Relaxed structures from a DFT study of interstitial H near the interface of amorphous Al2O3 on amorphous In3GaZn2O8

They can include metastable forms and reference structures, such as a clean host or a free molecule. Learned potentials proposed many of the starting structures, and made any amorphous part.

A periodic cell (Al52Ga10HIn30O158Zn20, charge -1), relaxed in r2SCAN:
271
Lattice="11 0 0 0 11 0 0 0 26.1985" pbc="T T T"
O 7.576 9.556 0.238
O 0.312 10.072 0.167
In 8.156 3.586 0.326
O 5.506 7.22 0.599
In 2.517 3.718 0.669
Zn 3.639 0.313 0.797
O 9.277 5.134 0.994
Ga 5.682 5.321 1.014
Zn 7.386 0.409 1.08
O 5.895 3.232 1.09
In 3.442 7.513 1.122
O 1.296 7.757 1.139
In 9.4 9.074 1.088
O 3.812 5.231 1.417
In 0.106 6.035 1.406
O 8.945 2.191 1.641
Zn 10.85 2.389 1.6
O 3.265 9.685 1.797
Zn 1.31 9.812 1.947
O 3.235 1.987 1.983
O 0.958 3.897 2.24
O 5.872 0.219 2.346
O 9.445 7.463 2.408
O 0.626 0.778 2.497
O 8.774 10.552 2.511
O 6.531 5.613 2.698
Zn 8.467 5.703 2.674
In 5.309 2.193 2.764
O 3.893 7.259 3.174
Ga 2.092 1.492 3.411
Zn 4.107 5.213 3.418
Zn 8.823 2.725 3.508
O 0.573 6.481 3.588
O 0.21 9.399 3.577
In 4.258 9.425 3.674
Ga 10.168 10.977 3.669
O 7.101 2.003 3.921
O 6.253 8.816 3.938
O 9.425 4.491 3.982
Ga 10.236 7.739 4.12
O 4.686 3.544 4.248
In 7.154 10.696 4.162
In 0.623 4.417 4.298
Zn 2.28 7.089 4.329
O 2.713 0.058 4.386
In 6.485 6.863 4.535
O 9.997 1.543 4.597
O 1.712 2.598 4.847
O 2.642 5.261 4.825
H 5.068 10.777 4.84
O 8.611 7.111 5.032
Zn 1.333 9.641 5.245
O 2.988 8.585 5.313
O 9.018 10.135 5.337
O 6.856 4.965 5.604
In 6.341 2.815 5.68
O 10.956 8.134 5.891
Zn 3.942 0.331 5.982
In 8.968 5.01 6.048
O 6.916 0.65 6.14
In 3.205 3.764 6.067
O 0.101 4.841 6.291
O 5.32 6.989 6.301
In 9.056 1.052 6.45
Zn 1.131 1.566 6.461
O 4.493 2.136 6.527
O 8.169 3.074 6.804
In 8.974 8.435 6.806
O 1.347 10.647 6.887
Zn 0.432 6.563 7.029
In 3.933 8.188 7.159
Zn 5.939 5.455 7.27
O 10.599 1.905 7.5
O 4.367 10.266 7.602
O 2.133 2.814 7.671
O 9.403 6.45 7.653
O 1.831 7.701 7.906
O 7.265 8.799 7.949
O 4.259 4.62 7.97
In 6.46 10.797 8.018
Ga 0.985 9.428 8.169
O 8.407 0.563 8.454
In 4.003 2.503 8.635
O 10.236 9.137 8.762
O 5.972 1.744 8.911
In 7.826 2.78 8.868
O 6.862 4.852 8.919
In 0.397 2.998 9.036
Zn 8.688 5.604 9.231
O 4.443 7.982 9.24
O 9.489 3.861 9.713
Zn 2.266 7.494 9.841
In 6.608 8.147 9.841
O 1.851 9.627 9.823
In 3.979 10.091 9.843
O 3.277 1.067 9.975
In 4.851 5.212 9.975
In 9.294 0.096 10.219
O 6.092 10.182 10.188
Ga 10.178 8.058 10.312
O 10.886 1.364 10.397
O 1.822 3.741 10.359
O 8.527 7.206 10.4
Zn 1.516 0.42 10.632
O 4.62 3.268 10.676
O 0.533 6.909 10.666
Zn 5.959 1.71 10.917
O 7.959 1.703 10.906
O 3.223 6.289 11.03
O 6.036 6.493 11.13
Ga 2.995 2.757 11.518
O 9.88 9.513 11.513
In 9.269 2.973 11.845
In 1.44 5.299 11.838
O 3.752 9.526 11.98
Zn 7.872 6.397 12.127
O 2.117 1.294 12.294
In 4.511 7.469 12.263
O 10.863 4.019 12.456
O 7.981 4.544 12.607
O 5.324 1.232 12.665
O 6.261 8.566 12.68
Zn 5.556 10.348 12.722
O 2.9 4.066 12.829
O 10.028 1.397 13.286
Ga 9.935 8.953 13.288
O 8.713 7.56 13.496
Ga 0.852 1.444 13.579
In 2.478 9.47 13.618
O 0.638 8.38 13.727
O 0.945 5.657 14.05
O 3.42 7.536 13.979
Ga 5.899 2.037 14.188
O 5.679 3.888 14.223
Al 10.979 4.225 14.183
Al 7.519 4.211 14.273
Zn 3.844 4.481 14.347
O 7.706 2.415 14.465
In 7.142 8.531 14.568
O 6.362 10.484 14.649
O 1.332 10.951 14.551
O 0.94 2.865 14.74
O 9.41 9.921 14.806
Al 0.76 7.099 14.948
O 9.463 4.484 15.072
In 9.156 1.08 15.199
O 7.28 5.697 15.345
O 3.077 9.397 15.699
Al 3.648 7.649 15.828
O 5.245 1.582 15.918
O 4.046 5.777 15.876
Al 8.967 5.985 15.949
O 10.213 7.261 15.856
O 5.621 7.693 15.92
O 1.932 6.918 16.221
Al 1.828 10.532 16.247
Al 6.149 0.076 16.274
O 3.005 3.54 16.277
Al 9.767 8.968 16.3
Al 5.763 5.865 16.373
Al 1.23 2.652 16.507
O 8.079 8.467 16.613
O 10.388 2.069 16.692
Al 2.371 5.212 16.674
O 7.834 0.404 16.781
O 2.06 1.148 16.867
Al 4.534 2.879 16.942
O 0.286 9.739 16.921
O 0.64 4.342 17.007
O 5.724 4.197 17.21
Al 9.769 3.611 17.35
O 5.492 9.863 17.373
O 8.877 5.194 17.537
Al 6.527 8.291 17.474
O 8.029 2.91 17.8
O 6.601 6.431 17.949
O 3.86 7.769 17.854
Al 7.25 4.478 18.104
O 2.587 10.272 18.206
Al 7.905 1.255 18.328
Al 4.085 9.425 18.334
O 4.191 2.051 18.44
O 2.535 5.33 18.433
Al 2.526 1.153 18.703
Al 0.826 9.656 18.662
O 1.42 2.611 18.772
Al 2.692 6.993 18.929
O 6.453 0.645 19.149
Al 1.086 4.408 19.067
O 1.308 8.031 19.138
O 10.188 3.531 19.155
O 6.801 8.583 19.23
O 10.137 9.14 19.262
O 9.313 0.922 19.355
O 0.018 5.796 19.422
O 0.783 0.254 19.535
Al 10.871 1.891 19.513
Al 7.183 6.85 19.678
O 7.471 4.786 19.857
Al 9.409 5.08 19.924
Al 10.64 7.48 19.889
Al 5.053 1.591 19.956
O 8.897 6.855 20.01
O 4.506 9.41 20.129
Al 6.351 10.039 20.278
Al 9.453 10.395 20.258
O 3.32 0.931 20.396
O 3.389 6.833 20.541
O 5.891 6.444 20.85
O 5.876 2.892 20.946
O 1.795 4.354 20.891
O 7.943 10.255 21.058
O 0.417 1.949 21.255
Al 6.089 4.692 21.313
Al 4.788 7.816 21.297
O 5.538 0.42 21.369
Al 0.937 0.24 21.457
O 2.044 9.86 21.521
Al 3.76 10.532 21.479
O 9.8 4.679 21.608
Al 2.897 5.545 21.631
O 0.117 7.474 21.603
O 10.39 10.458 21.726
O 6.135 8.836 21.955
Al 1.33 3.142 22.092
O 4.314 4.62 22.184
Al 6.456 1.74 22.293
Al 1.663 8.198 22.381
Al 0.06 5.802 22.513
O 3.585 8.319 22.58
O 8.121 2.337 22.666
Al 7.516 9.625 22.652
O 7.137 4.915 22.817
O 1.84 6.343 22.796
O 2.717 2.457 23.011
Al 8.771 4.141 22.955
O 0.58 4.088 23.331
O 3.943 10.951 23.282
O 0.999 0.45 23.43
Al 10.419 10.046 23.424
O 6.986 0.134 23.548
Al 4.09 3.464 23.515
O 8.945 8.951 23.453
O 5.538 2.456 23.666
O 9.746 5.94 23.735
O 0.701 8.835 23.843
Al 2.63 0.903 23.913
O 4.941 6.464 24.032
Al 8.471 1.523 24.237
Al 6.505 5.842 24.22
Al 4.1 7.941 24.215
Al 9.188 7.431 24.405
Al 5.375 10.828 24.357
O 9.789 0.369 24.544
O 9.283 3.408 24.578
O 7.49 7.203 24.836
O 5.346 9.127 24.808
Al 0.014 3.876 24.971
O 3.941 3.428 25.294
O 2.772 8.089 25.343
Al 0.486 0.632 25.366
O 2.297 0.665 25.591
O 7.383 1.815 25.616
Al 5.585 2.534 25.584
O 6.566 4.728 25.581
Al 0.974 8.43 25.613
O 5.043 0.811 25.759
O 10.224 7.767 25.782
O 0.363 2.351 25.863
Al 6.513 8.304 25.867
O 0.999 4.965 25.955

A periodic cell (Al52Ga10HIn30O158Zn20, charge -1), relaxed in r2SCAN:
271
Lattice="11 0 0 0 11 0 0 0 26.1985" pbc="T T T"
O 0.315 10.097 0.196
O 7.487 9.424 0.339
In 8.226 3.559 0.377
In 2.608 3.756 0.642
O 5.492 7.196 0.575
Zn 3.576 0.33 0.769
O 9.226 5.222 0.995
Ga 5.726 5.326 1.008
Zn 6.827 0.035 1.07
O 5.908 3.338 1.071
In 3.435 7.486 1.107
O 1.278 7.745 1.131
In 9.386 9.087 1.112
O 3.839 5.263 1.412
In 0.11 6.013 1.424
H 7.192 1.434 1.596
Zn 0.13 2.448 1.598
O 9.279 2.35 1.689
O 3.248 9.665 1.733
O 3.338 2.001 1.93
Zn 1.331 9.733 1.951
O 1.092 4.022 2.248
O 9.483 7.478 2.445
O 0.87 0.815 2.541
In 5.54 2.061 2.654
O 6.529 5.671 2.744
Zn 8.47 5.721 2.724
O 8.863 10.443 2.658
O 5.589 10.922 2.771
O 3.935 7.273 3.16
Zn 4.182 5.091 3.387
Ga 10.359 0.09 3.496
Ga 2.376 1.526 3.487
Zn 8.908 2.671 3.527
O 0.603 6.503 3.644
In 4.261 9.424 3.631
O 0.289 9.443 3.654
O 7.25 1.867 4.019
O 9.461 4.471 4.021
O 4.813 3.402 4.08
Ga 10.239 7.738 4.155
In 0.671 4.424 4.297
Zn 2.357 7.067 4.311
In 7.225 10.616 4.252
O 6.126 8.84 4.392
O 3.178 0.175 4.465
O 10.1 1.464 4.64
In 6.422 6.828 4.62
O 2.74 5.229 4.791
O 1.77 2.598 4.881
O 8.582 7.086 5.045
O 2.964 8.606 5.311
Zn 1.289 9.556 5.36
In 6.277 2.831 5.602
O 6.857 4.951 5.691
O 8.781 10.145 5.673
O 10.871 8.137 5.936
O 6.236 0.467 6.018
Zn 4.224 0.488 6.063
In 8.981 4.959 6.059
In 3.054 3.919 6.281
O 0.17 4.845 6.303
O 5.162 6.854 6.345
In 9.154 1.04 6.481
Zn 1.141 1.583 6.486
O 4.454 2.392 6.59
O 8.102 2.926 6.758
In 8.877 8.371 6.876
O 1.154 10.66 6.901
Zn 0.401 6.577 7.053
In 3.914 8.207 7.179
Zn 5.877 5.404 7.349
O 10.593 2.021 7.506
O 9.374 6.38 7.673
O 4.27 10.271 7.659
O 2.096 2.79 7.772
O 1.788 7.726 7.922
O 7.172 8.716 8.05
In 6.416 10.727 8.001
O 4.149 4.687 8.119
Ga 0.923 9.435 8.215
O 8.346 0.538 8.395
In 3.994 2.513 8.701
O 10.169 9.124 8.817
O 5.936 1.687 8.908
In 7.778 2.74 8.857
O 6.824 4.779 8.954
In 0.367 2.993 9.116
Zn 8.632 5.568 9.266
O 4.382 8.007 9.307
O 9.436 3.823 9.739
Zn 2.263 7.48 9.856
O 1.794 9.63 9.856
In 3.932 10.098 9.871
O 3.237 1.073 10.028
In 6.559 8.163 9.978
In 4.817 5.178 10.08
In 9.253 0.037 10.173
O 6.057 10.219 10.226
O 10.832 1.319 10.396
O 1.809 3.711 10.42
O 8.499 7.165 10.434
Ga 10.151 8.02 10.357
Zn 1.47 0.407 10.675
O 4.629 3.221 10.727
O 0.519 6.878 10.669
Zn 5.952 1.594 10.911
O 7.947 1.639 10.893
O 3.192 6.277 11.084
O 6.015 6.455 11.196
O 9.832 9.488 11.53
Ga 2.997 2.706 11.561
In 9.239 2.917 11.864
In 1.42 5.27 11.874
O 3.724 9.521 12.005
Zn 7.877 6.343 12.16
O 2.087 1.257 12.332
In 4.479 7.465 12.297
O 10.822 3.995 12.482
O 7.977 4.502 12.644
O 6.252 8.572 12.647
O 5.285 1.222 12.682
Zn 5.515 10.341 12.749
O 2.89 4.031 12.857
O 10.009 1.377 13.308
Ga 9.912 8.939 13.303
O 8.694 7.535 13.513
Ga 0.828 1.43 13.615
In 2.444 9.472 13.631
O 0.617 8.362 13.718
O 3.384 7.533 13.996
O 0.918 5.639 14.058
Ga 5.883 2.02 14.198
O 5.665 3.869 14.246
Al 10.955 4.205 14.21
Al 7.495 4.182 14.305
Zn 3.826 4.444 14.377
O 7.692 2.388 14.478
In 7.127 8.522 14.56
O 1.288 10.929 14.577
O 6.342 10.466 14.654
O 0.93 2.855 14.762
O 9.387 9.903 14.817
Al 0.75 7.09 14.948
In 9.153 1.065 15.221
O 9.461 4.452 15.152
O 7.27 5.678 15.356
O 3.076 9.401 15.7
Al 3.635 7.649 15.836
O 5.237 1.568 15.93
O 4.034 5.774 15.876
O 10.21 7.253 15.859
O 5.614 7.683 15.908
Al 8.945 5.999 15.972
O 1.921 6.919 16.221
Al 6.141 0.065 16.281
O 3.004 3.537 16.277
Al 9.759 8.955 16.31
Al 1.824 10.525 16.262
Al 5.746 5.856 16.377
Al 1.231 2.648 16.534
O 8.074 8.427 16.608
O 10.389 2.06 16.71
Al 2.363 5.213 16.668
O 7.829 0.384 16.782
O 2.071 1.143 16.861
O 0.278 9.73 16.922
Al 4.526 2.87 16.951
O 0.64 4.353 16.992
O 5.71 4.19 17.216
Al 9.759 3.632 17.302
O 5.487 9.847 17.368
Al 6.518 8.277 17.469
O 8.867 5.214 17.562
O 8.023 2.914 17.763
O 3.852 7.766 17.841
O 6.581 6.425 17.949
Al 7.242 4.475 18.103
O 2.58 10.265 18.2
Al 7.895 1.264 18.316
Al 4.078 9.419 18.329
O 4.18 2.048 18.448
O 2.535 5.333 18.421
Al 2.519 1.148 18.703
O 1.416 2.619 18.733
Al 0.822 9.656 18.661
Al 2.69 6.993 18.926
Al 1.081 4.419 19.046
O 6.443 0.648 19.126
O 10.184 3.543 19.121
O 1.308 8.036 19.138
O 6.802 8.579 19.218
O 9.304 0.931 19.337
O 10.131 9.146 19.252
O 0.021 5.81 19.402
O 0.779 0.269 19.505
Al 10.857 1.903 19.473
Al 7.18 6.849 19.675
O 7.474 4.775 19.851
Al 9.413 5.086 19.894
Al 10.634 7.487 19.88
Al 5.047 1.583 19.96
O 8.895 6.857 20
O 4.503 9.401 20.112
Al 9.442 10.406 20.24
Al 6.345 10.034 20.262
O 3.304 0.923 20.398
O 3.404 6.834 20.529
O 5.893 6.43 20.84
O 5.884 2.874 20.94
O 1.814 4.367 20.854
O 7.934 10.268 21.039
O 0.411 1.971 21.218
O 5.53 0.402 21.345
Al 6.101 4.673 21.293
Al 4.798 7.808 21.292
Al 0.933 0.261 21.422
O 2.027 9.871 21.498
Al 3.759 10.51 21.475
O 9.831 4.697 21.581
Al 2.909 5.55 21.619
O 0.11 7.499 21.59
O 10.384 10.483 21.701
O 6.148 8.823 21.929
Al 1.333 3.16 22.047
O 4.32 4.615 22.177
Al 6.489 1.702 22.291
Al 1.654 8.226 22.361
Al 0.077 5.831 22.489
O 8.154 2.359 22.613
O 3.586 8.371 22.55
Al 7.51 9.638 22.636
O 7.149 4.911 22.788
O 1.857 6.384 22.764
Al 8.797 4.176 22.924
O 2.704 2.452 22.971
O 0.653 4.144 23.295
O 3.944 10.959 23.279
O 0.983 0.462 23.39
O 8.948 8.991 23.443
Al 10.42 10.087 23.404
O 6.958 0.127 23.51
Al 4.093 3.426 23.473
O 5.5 2.384 23.627
O 9.762 5.974 23.703
O 0.693 8.863 23.836
Al 2.611 0.9 23.855
O 4.961 6.523 23.98
Al 8.597 1.675 24.21
Al 6.506 5.842 24.178
Al 4.079 7.975 24.189
Al 5.378 10.868 24.349
Al 9.195 7.461 24.375
O 9.81 0.41 24.543
O 9.398 3.429 24.513
O 7.49 7.219 24.76
O 5.323 9.157 24.806
Al 0.104 3.888 24.931
O 3.981 3.421 25.254
O 2.753 8.076 25.325
Al 0.502 0.634 25.362
O 7.408 2.046 25.42
O 2.322 0.619 25.53
Al 5.671 2.601 25.545
O 6.601 4.76 25.547
Al 0.959 8.442 25.606
O 0.478 2.367 25.821
O 10.193 7.823 25.773
Al 6.471 8.235 25.796
O 5.173 0.789 25.855
O 1.03 4.982 25.952

A periodic cell (Al52Ga10HIn30O158Zn20, charge -1), relaxed in r2SCAN:
271
Lattice="11 0 0 0 11 0 0 0 26.1985" pbc="T T T"
O 7.523 9.409 0.216
O 0.337 10.052 0.2
In 8.246 3.569 0.413
In 2.679 3.78 0.637
O 5.492 7.176 0.595
Zn 6.839 0.177 0.716
Zn 3.662 0.423 0.775
H 5.419 2.549 0.808
O 9.302 5.243 0.988
In 3.433 7.5 1.115
In 9.375 9.097 1.103
O 1.299 7.739 1.157
O 3.955 5.215 1.529
Ga 5.836 5.576 1.503
In 0.137 6.012 1.463
Zn 0.146 2.474 1.584
O 9.286 2.279 1.682
O 3.289 9.719 1.724
O 3.317 2.088 1.921
O 6.865 4.102 1.931
Zn 1.352 9.797 1.94
O 1.093 4.052 2.292
O 5.861 0.25 2.397
O 9.499 7.532 2.454
O 0.908 0.844 2.551
In 5.596 2.404 2.575
O 8.862 10.536 2.581
Zn 8.431 5.734 2.704
O 6.646 6.442 2.935
O 3.834 7.326 3.174
Ga 10.347 0.169 3.454
Ga 2.399 1.609 3.477
Zn 8.912 2.8 3.477
Zn 4.032 5.24 3.534
O 0.276 9.51 3.645
In 4.22 9.495 3.602
O 0.569 6.545 3.684
O 7.23 2.016 3.952
O 9.445 4.569 4.049
O 4.801 3.578 4.105
In 7.24 10.813 4.126
Ga 10.214 7.811 4.159
In 0.638 4.464 4.338
O 3.388 0.324 4.373
Zn 2.264 7.186 4.359
O 6.037 9.141 4.448
O 10.08 1.552 4.594
In 6.489 7.13 4.832
O 1.79 2.644 4.895
O 2.654 5.355 4.928
O 8.607 7.24 5.145
O 2.946 8.73 5.298
Zn 1.224 9.614 5.366
In 6.3 2.961 5.589
O 8.795 10.223 5.605
O 6.856 5.083 5.747
O 10.907 8.194 5.948
Zn 4.324 0.59 6.036
O 6.342 0.632 6.013
In 8.969 5.056 6.093
In 3.044 3.972 6.323
In 9.124 1.119 6.433
O 0.142 4.876 6.35
O 5.17 6.999 6.438
Zn 1.152 1.618 6.483
O 4.485 2.488 6.591
O 8.123 3.018 6.748
In 8.94 8.503 6.917
O 1.229 10.707 6.91
Zn 0.403 6.62 7.073
In 3.87 8.34 7.189
Zn 5.847 5.471 7.379
O 10.601 2.014 7.498
O 4.305 10.383 7.644
O 9.405 6.474 7.711
O 2.105 2.808 7.78
O 1.8 7.785 7.924
In 6.437 10.796 7.98
O 4.142 4.744 8.145
O 7.202 8.796 8.061
Ga 0.947 9.496 8.224
O 8.363 0.591 8.37
In 4.006 2.55 8.705
In 7.779 2.784 8.841
O 10.187 9.193 8.818
O 5.943 1.732 8.906
O 6.827 4.816 8.966
In 0.364 3.026 9.096
Zn 8.635 5.611 9.261
O 4.368 8.11 9.319
O 9.441 3.859 9.711
Zn 2.296 7.527 9.856
O 1.809 9.681 9.863
In 3.947 10.169 9.896
O 3.224 1.126 10.04
In 6.562 8.227 9.983
In 9.257 0.064 10.149
In 4.844 5.182 10.107
O 6.068 10.286 10.237
Ga 10.162 8.051 10.346
O 10.821 1.364 10.395
O 1.823 3.728 10.397
O 8.504 7.213 10.427
O 0.541 6.92 10.649
Zn 1.452 0.44 10.678
O 4.641 3.232 10.739
Zn 5.97 1.603 10.913
O 7.952 1.654 10.871
O 3.209 6.3 11.074
O 6.022 6.501 11.177
Ga 2.994 2.708 11.548
O 9.85 9.518 11.52
In 9.249 2.927 11.825
In 1.434 5.29 11.841
O 3.719 9.545 12.023
Zn 7.88 6.348 12.13
O 2.08 1.262 12.337
In 4.482 7.494 12.289
O 10.835 4.003 12.419
O 7.944 4.493 12.573
O 6.257 8.594 12.627
O 5.279 1.236 12.68
O 2.883 4.038 12.839
Zn 5.512 10.359 12.769
O 9.992 1.379 13.29
Ga 9.904 8.943 13.287
O 8.689 7.537 13.486
Ga 0.807 1.412 13.604
In 2.431 9.461 13.639
O 0.605 8.355 13.72
O 0.913 5.635 14.028
O 3.384 7.519 13.991
Al 10.947 4.202 14.144
Ga 5.866 2.045 14.191
O 5.666 3.891 14.227
Al 7.519 4.19 14.257
Zn 3.827 4.471 14.343
O 7.676 2.392 14.464
In 7.115 8.493 14.55
O 1.267 10.92 14.582
O 0.907 2.855 14.731
O 6.324 10.433 14.655
O 9.378 9.893 14.807
Al 0.73 7.071 14.938
O 9.423 4.475 15
In 9.116 1.048 15.194
O 7.261 5.682 15.32
O 3.033 9.365 15.712
O 10.186 7.23 15.847
Al 3.614 7.614 15.833
O 5.218 1.549 15.909
O 4.018 5.742 15.876
Al 8.947 5.946 15.927
O 5.593 7.654 15.9
O 1.895 6.87 16.214
Al 6.117 0.04 16.274
O 2.977 3.501 16.268
Al 9.733 8.934 16.298
Al 1.785 10.497 16.27
Al 5.744 5.822 16.35
Al 1.199 2.615 16.489
O 8.047 8.433 16.598
O 10.363 2.028 16.675
Al 2.341 5.167 16.665
O 7.807 0.36 16.768
O 2.041 1.12 16.862
Al 4.51 2.848 16.931
O 0.244 9.702 16.934
O 0.609 4.289 17.018
O 5.711 4.153 17.184
Al 9.749 3.55 17.376
O 5.454 9.816 17.359
O 8.859 5.133 17.499
Al 6.498 8.244 17.454
O 8.011 2.855 17.797
O 3.821 7.725 17.829
O 6.586 6.38 17.926
Al 7.236 4.43 18.081
O 2.542 10.237 18.202
Al 7.885 1.199 18.321
Al 4.042 9.38 18.311
O 4.181 2.024 18.43
O 2.506 5.275 18.42
Al 2.522 1.124 18.69
Al 0.789 9.603 18.675
O 1.389 2.546 18.788
Al 2.66 6.94 18.907
O 6.432 0.576 19.113
Al 1.06 4.351 19.061
O 1.28 7.977 19.133
O 10.163 3.471 19.168
O 6.775 8.521 19.205
O 10.106 9.073 19.268
O 9.284 0.87 19.357
O 10.991 5.739 19.421
Al 10.847 1.826 19.534
O 0.723 0.174 19.577
Al 7.165 6.793 19.661
O 7.471 4.729 19.832
Al 5.056 1.535 19.936
Al 9.39 5.022 19.945
Al 10.617 7.42 19.898
O 8.875 6.796 20.023
O 4.467 9.338 20.098
Al 6.329 9.968 20.251
Al 9.45 10.343 20.26
O 3.312 0.877 20.357
O 3.37 6.764 20.503
O 5.872 6.365 20.818
O 5.928 2.801 20.919
O 1.774 4.291 20.867
O 7.926 10.182 21.03
O 5.519 0.336 21.322
O 0.369 1.878 21.272
Al 6.104 4.611 21.286
Al 4.765 7.74 21.252
Al 3.734 10.479 21.423
Al 0.891 0.162 21.508
O 2.029 9.788 21.519
O 9.8 4.614 21.621
Al 2.889 5.477 21.595
O 0.104 7.408 21.611
O 10.346 10.366 21.765
O 6.114 8.753 21.895
Al 1.317 3.071 22.064
O 4.314 4.543 22.116
Al 6.506 1.602 22.269
Al 1.658 8.131 22.381
Al 0.07 5.731 22.517
O 3.582 8.178 22.573
Al 7.496 9.519 22.61
O 8.145 2.251 22.713
O 7.144 4.83 22.787
O 1.843 6.272 22.776
O 2.723 2.363 22.916
Al 8.778 4.072 22.972
O 3.913 10.841 23.224
O 0.622 4.03 23.321
O 1.005 0.409 23.418
Al 4.082 3.37 23.425
O 6.938 0.005 23.479
O 8.874 8.809 23.479
Al 10.344 9.914 23.453
O 5.504 2.318 23.557
O 9.784 5.84 23.77
O 0.694 8.781 23.85
Al 2.646 0.842 23.867
O 4.918 6.265 24.116
Al 4.079 7.751 24.198
Al 5.348 10.647 24.244
Al 8.596 1.554 24.312
Al 6.455 5.555 24.295
Al 9.156 7.292 24.458
O 9.806 0.274 24.559
O 9.35 3.328 24.59
O 5.36 8.947 24.715
O 7.482 6.923 24.909
Al 0.091 3.825 24.97
O 3.927 3.307 25.191
Al 0.531 0.569 25.337
O 2.759 7.984 25.332
Al 5.682 2.507 25.383
O 6.52 4.217 25.424
O 2.349 0.568 25.542
Al 0.96 8.389 25.623
O 5.159 0.626 25.68
O 7.447 1.724 25.666
O 0.449 2.29 25.821
O 10.197 7.783 25.782
Al 6.516 8.141 25.785
O 1.064 4.917 25.971
